Relaxed structures from a DFT study of the reaction Be (adatom) + In (top layer) → Be (top layer) + In (adatom) (incorporation of an adatom) on clean InP(110)

They can include metastable forms, forms that only their symmetry keeps from distorting, and reference structures, such as a clean host or a free molecule. Many lattices were held, and may come from another functional. Learned potentials proposed many of the starting structures, and made any amorphous part.

A slab (1 Be, 12 H, 30 In and 30 P atoms), relaxed in r2SCAN+rVV10 with the first 24 atoms held:
73
Lattice="12.4857 0 0 0 11.7716 0 0 0 22.5" pbc="T T F"
H 0 1.01 6
H 4.162 1.01 6
H 8.324 1.01 6
H 0 6.896 6
H 4.162 6.896 6
H 8.324 6.896 6
H 2.081 3.589 6.261
H 6.243 3.589 6.261
H 10.405 3.589 6.261
H 2.081 9.475 6.261
H 6.243 9.475 6.261
H 10.405 9.475 6.261
In 0 0 7.429
In 4.162 0 7.429
In 8.324 0 7.429
P 2.081 4.414 7.429
P 6.243 4.414 7.429
P 10.405 4.414 7.429
In 0 5.886 7.429
In 4.162 5.886 7.429
In 8.324 5.886 7.429
P 2.081 10.3 7.429
P 6.243 10.3 7.429
P 10.405 10.3 7.429
P 4.164 1.385 9.536
P 8.333 1.397 9.532
P 12.473 1.387 9.533
In 2.075 2.848 9.461
In 6.249 2.868 9.496
In 10.403 2.883 9.492
P 4.169 7.307 9.5
P 12.466 7.271 9.538
In 2.056 8.739 9.467
In 6.281 8.749 9.474
In 10.38 8.753 9.489
P 8.326 7.242 9.558
P 2.088 4.328 11.546
In 4.186 5.784 11.502
P 6.264 4.319 11.616
P 10.397 4.307 11.613
In 12.468 5.784 11.589
P 2.042 10.184 11.571
P 6.28 10.204 11.575
P 10.389 10.156 11.631
In 4.158 11.618 11.552
In 8.345 11.705 11.594
In 12.446 11.674 11.585
In 8.346 5.839 11.696
P 4.219 7.466 13.461
P 4.152 1.343 13.631
In 2.066 2.796 13.596
P 8.318 1.433 13.691
P 12.425 1.417 13.654
In 6.207 2.861 13.739
P 0.008 7.221 13.712
In 2.033 8.774 13.729
In 6.442 8.757 13.71
In 10.355 2.984 13.837
In 10.327 8.654 13.775
P 8.329 7.089 13.885
In 4.27 5.689 15.097
In 4.187 11.207 15.281
In 8.349 11.29 15.33
In 12.477 11.281 15.293
In 12.27 5.366 15.411
P 2.184 4.287 15.737
P 5.93 4.035 16.031
P 2.075 10.029 15.954
P 6.276 10.019 15.954
P 10.418 10.025 15.961
P 10.341 4.088 16.107
Be 3.981 3.471 16.226
In 8.367 6.067 16.558

A slab (1 Be, 12 H, 30 In and 30 P atoms), relaxed in r2SCAN+rVV10 with the first 24 atoms held:
73
Lattice="12.4857 0 0 0 11.7716 0 0 0 22.5" pbc="T T F"
H 0 1.01 6
H 4.162 1.01 6
H 8.324 1.01 6
H 0 6.896 6
H 4.162 6.896 6
H 8.324 6.896 6
H 2.081 3.589 6.261
H 6.243 3.589 6.261
H 10.405 3.589 6.261
H 2.081 9.475 6.261
H 6.243 9.475 6.261
H 10.405 9.475 6.261
In 0 0 7.429
In 4.162 0 7.429
In 8.324 0 7.429
P 2.081 4.414 7.429
P 6.243 4.414 7.429
P 10.405 4.414 7.429
In 0 5.886 7.429
In 4.162 5.886 7.429
In 8.324 5.886 7.429
P 2.081 10.3 7.429
P 6.243 10.3 7.429
P 10.405 10.3 7.429
P 0.005 1.399 9.535
P 4.155 1.394 9.524
P 8.308 1.395 9.526
In 2.079 2.881 9.509
In 6.234 2.869 9.478
In 10.396 2.86 9.477
P 0.012 7.262 9.535
P 4.161 7.264 9.549
P 8.335 7.281 9.521
In 2.081 8.748 9.483
In 6.247 8.737 9.47
In 10.424 8.747 9.472
P 10.408 10.251 11.536
In 4.184 11.634 11.533
P 6.236 4.297 11.601
P 10.38 4.312 11.579
In 4.154 5.78 11.608
In 8.3 5.801 11.565
In 12.459 5.78 11.593
P 6.249 10.15 11.594
P 2.091 10.173 11.608
In 0.03 11.699 11.594
In 8.303 11.682 11.572
P 2.065 4.304 11.669
P 4.215 1.352 13.581
P 8.295 7.323 13.623
P 12.391 7.348 13.591
P 0.011 1.417 13.693
P 8.38 1.381 13.661
In 6.293 2.83 13.743
P 4.104 7.21 13.748
In 10.349 8.839 13.664
In 2.137 2.82 13.8
In 10.434 2.93 13.753
In 2.027 8.742 13.779
In 6.178 8.735 13.773
In 8.381 5.429 15.252
In 4.143 11.308 15.312
In 8.296 11.269 15.33
In 12.464 11.276 15.334
In 4.366 5.291 15.371
In 12.239 5.876 15.617
P 10.384 10.015 15.947
P 6.433 4.096 15.976
P 10.404 4.206 15.957
P 6.208 10.04 15.982
P 2.07 10.054 15.985
P 2.848 3.435 16.218
Be 1.648 4.939 16.531

A slab (1 Be, 12 H, 30 In and 30 P atoms), relaxed in r2SCAN+rVV10 with the first 24 atoms held:
73
Lattice="12.4857 0 0 0 11.7716 0 0 0 22.5" pbc="T T F"
H 0 1.01 6
H 4.162 1.01 6
H 8.324 1.01 6
H 0 6.896 6
H 4.162 6.896 6
H 8.324 6.896 6
H 2.081 3.589 6.261
H 6.243 3.589 6.261
H 10.405 3.589 6.261
H 2.081 9.475 6.261
H 6.243 9.475 6.261
H 10.405 9.475 6.261
In 0 0 7.429
In 4.162 0 7.429
In 8.324 0 7.429
P 2.081 4.414 7.429
P 6.243 4.414 7.429
P 10.405 4.414 7.429
In 0 5.886 7.429
In 4.162 5.886 7.429
In 8.324 5.886 7.429
P 2.081 10.3 7.429
P 6.243 10.3 7.429
P 10.405 10.3 7.429
P 4.16 1.371 9.538
P 8.324 1.377 9.544
P 12.479 1.378 9.546
In 2.079 2.847 9.456
In 6.24 2.847 9.454
In 10.4 2.865 9.485
P 4.163 7.288 9.528
P 8.333 7.279 9.536
P 12.478 7.282 9.535
In 6.25 8.75 9.482
In 2.077 8.75 9.482
In 10.404 8.767 9.491
P 2.09 4.344 11.518
P 6.235 4.343 11.514
In 4.16 11.595 11.55
P 10.406 4.316 11.595
In 0.001 5.803 11.591
In 4.163 5.845 11.606
In 8.326 5.802 11.591
P 2.065 10.148 11.625
P 6.258 10.15 11.623
P 10.403 10.176 11.634
In 0.005 11.667 11.604
In 8.316 11.669 11.606
P 4.162 1.343 13.592
In 2.144 2.894 13.613
In 6.184 2.891 13.607
P 0.036 1.431 13.676
P 8.288 1.426 13.68
In 10.404 2.849 13.719
P 0.029 7.241 13.717
P 8.298 7.242 13.716
P 4.165 7.203 13.762
In 2.135 8.73 13.812
In 6.192 8.735 13.811
In 10.406 8.701 13.782
Be 4.165 5.54 15.042
In 0.019 11.281 15.315
In 8.306 11.278 15.323
In 0.034 5.318 15.363
In 8.29 5.32 15.362
In 4.161 11.448 15.557
P 2.432 4.415 15.678
P 5.895 4.412 15.676
P 10.404 4.069 16.004
P 2.088 10.066 16.003
P 6.234 10.065 16.004
P 10.407 10.061 15.955
In 4.166 2.516 16.687

A slab (1 Be, 12 H, 30 In and 30 P atoms), relaxed in r2SCAN+rVV10 with the first 24 atoms held:
73
Lattice="12.4857 0 0 0 11.7716 0 0 0 22.5" pbc="T T F"
H 0 1.01 6
H 4.162 1.01 6
H 8.324 1.01 6
H 0 6.896 6
H 4.162 6.896 6
H 8.324 6.896 6
H 2.081 3.589 6.261
H 6.243 3.589 6.261
H 10.405 3.589 6.261
H 2.081 9.475 6.261
H 6.243 9.475 6.261
H 10.405 9.475 6.261
In 0 0 7.429
In 4.162 0 7.429
In 8.324 0 7.429
P 2.081 4.414 7.429
P 6.243 4.414 7.429
P 10.405 4.414 7.429
In 0 5.886 7.429
In 4.162 5.886 7.429
In 8.324 5.886 7.429
P 2.081 10.3 7.429
P 6.243 10.3 7.429
P 10.405 10.3 7.429
P 0.003 1.377 9.541
P 4.17 1.378 9.539
P 8.312 1.381 9.541
In 2.087 2.847 9.453
In 6.241 2.867 9.476
In 10.4 2.853 9.477
P 8.322 7.274 9.539
P 12.483 7.307 9.506
In 2.103 8.749 9.481
In 6.243 8.756 9.49
In 10.388 8.762 9.485
P 4.173 7.268 9.55
P 2.088 4.354 11.508
In 12.478 5.811 11.531
P 6.242 4.305 11.58
P 10.405 4.32 11.573
In 4.187 5.822 11.642
In 8.314 5.797 11.598
P 2.11 10.151 11.621
P 10.381 10.218 11.596
In 0.025 11.629 11.574
In 4.178 11.642 11.575
In 8.282 11.683 11.607
P 6.238 10.131 11.651
P 0.032 1.405 13.631
P 4.159 1.38 13.644
In 2.126 2.906 13.592
P 12.48 7.385 13.562
P 8.29 1.44 13.679
In 10.413 2.857 13.691
P 8.347 7.241 13.716
In 6.185 2.922 13.763
In 6.194 8.629 13.807
In 2.172 8.701 13.786
In 10.371 8.803 13.754
P 4.151 7.078 13.865
Be 4.219 5.392 15.199
In 0.004 5.522 15.185
In 4.173 11.269 15.317
In 8.303 11.293 15.311
In 8.181 5.321 15.38
In 0.016 11.333 15.396
P 2.223 4.398 15.704
P 10.477 4.184 15.912
P 5.941 4.293 15.884
P 2.094 10.043 15.984
P 6.244 10.03 15.971
P 10.399 10.083 15.978
In 0.586 2.446 16.761

A slab (1 Be, 12 H, 30 In and 30 P atoms), relaxed in r2SCAN+rVV10 with the first 24 atoms held:
73
Lattice="12.4857 0 0 0 11.7716 0 0 0 22.5" pbc="T T F"
H 0 1.01 6
H 4.162 1.01 6
H 8.324 1.01 6
H 0 6.896 6
H 4.162 6.896 6
H 8.324 6.896 6
H 2.081 3.589 6.261
H 6.243 3.589 6.261
H 10.405 3.589 6.261
H 2.081 9.475 6.261
H 6.243 9.475 6.261
H 10.405 9.475 6.261
In 0 0 7.429
In 4.162 0 7.429
In 8.324 0 7.429
P 2.081 4.414 7.429
P 6.243 4.414 7.429
P 10.405 4.414 7.429
In 0 5.886 7.429
In 4.162 5.886 7.429
In 8.324 5.886 7.429
P 2.081 10.3 7.429
P 6.243 10.3 7.429
P 10.405 10.3 7.429
P 0.001 1.386 9.538
P 4.161 1.4 9.516
P 8.323 1.385 9.537
In 2.075 2.867 9.475
In 6.248 2.865 9.473
In 10.404 2.866 9.486
P 8.333 7.276 9.535
P 12.479 7.275 9.537
In 2.082 8.739 9.47
In 6.243 8.739 9.47
In 10.406 8.763 9.488
P 4.163 7.263 9.555
In 4.162 11.671 11.541
P 2.07 4.296 11.583
P 6.259 4.296 11.577
P 10.409 4.28 11.614
In 4.164 5.753 11.607
In 8.336 5.78 11.581
In 12.481 5.783 11.585
P 2.088 10.186 11.582
P 6.237 10.186 11.582
P 10.406 10.226 11.599
In 0.016 11.695 11.606
In 8.309 11.694 11.604
P 4.168 1.445 13.583
P 0.05 1.407 13.713
P 8.287 1.407 13.711
P 8.337 7.276 13.66
P 12.481 7.278 13.664
In 2.126 8.662 13.657
In 6.209 8.663 13.659
In 10.41 8.742 13.708
In 10.411 2.854 13.79
In 2.124 2.955 13.802
In 6.214 2.954 13.794
P 4.167 7.126 13.795
Be 4.166 5.425 15.14
In 4.176 11.364 15.218
In 0.097 5.371 15.343
In 8.232 5.371 15.34
In 8.359 11.248 15.324
In 12.465 11.246 15.324
P 2.373 4.417 15.846
P 5.958 4.415 15.84
P 2.152 10.032 15.88
P 6.191 10.028 15.885
P 10.408 4.199 15.965
P 10.412 9.973 15.987
In 4.154 7.997 16.815

A slab (1 Be, 12 H, 30 In and 30 P atoms), relaxed in r2SCAN+rVV10 with the first 24 atoms held:
73
Lattice="12.4857 0 0 0 11.7716 0 0 0 22.5" pbc="T T F"
H 0 1.01 6
H 4.162 1.01 6
H 8.324 1.01 6
H 0 6.896 6
H 4.162 6.896 6
H 8.324 6.896 6
H 2.081 3.589 6.261
H 6.243 3.589 6.261
H 10.405 3.589 6.261
H 2.081 9.475 6.261
H 6.243 9.475 6.261
H 10.405 9.475 6.261
In 0 0 7.429
In 4.162 0 7.429
In 8.324 0 7.429
P 2.081 4.414 7.429
P 6.243 4.414 7.429
P 10.405 4.414 7.429
In 0 5.886 7.429
In 4.162 5.886 7.429
In 8.324 5.886 7.429
P 2.081 10.3 7.429
P 6.243 10.3 7.429
P 10.405 10.3 7.429
P 0.01 1.384 9.539
P 4.157 1.383 9.536
P 8.319 1.406 9.514
In 2.084 2.872 9.481
In 6.229 2.868 9.475
In 10.416 2.863 9.48
P 0.007 7.277 9.537
P 8.328 7.27 9.54
In 6.238 8.735 9.467
In 10.409 8.749 9.476
In 2.091 8.75 9.481
P 4.158 7.262 9.554
P 2.079 4.278 11.602
P 6.21 4.306 11.574
P 10.425 4.309 11.587
In 8.313 5.745 11.57
In 0.019 5.792 11.591
In 4.137 5.801 11.642
P 2.085 10.158 11.626
P 6.237 10.181 11.581
P 10.401 10.239 11.567
In 0.03 11.685 11.602
In 4.15 11.656 11.576
In 8.298 11.698 11.553
P 8.286 1.545 13.564
In 6.189 8.644 13.647
In 10.389 8.733 13.636
P 4.175 1.345 13.679
P 0.022 1.397 13.707
P 8.325 7.243 13.656
P 12.466 7.277 13.681
In 2.126 8.645 13.743
In 2.135 2.902 13.817
In 10.436 2.918 13.762
In 6.152 2.98 13.794
P 4.162 7.125 13.827
Be 4.163 5.445 15.171
In 8.305 11.451 15.161
In 0.055 11.248 15.329
In 4.087 11.241 15.343
In 0.118 5.358 15.353
In 8.22 5.358 15.441
P 2.38 4.389 15.836
P 6.322 10.076 15.848
P 5.934 4.392 15.865
P 10.301 10.098 15.861
P 10.424 4.186 15.975
P 2.068 9.931 16.014
In 8.275 8.224 16.777
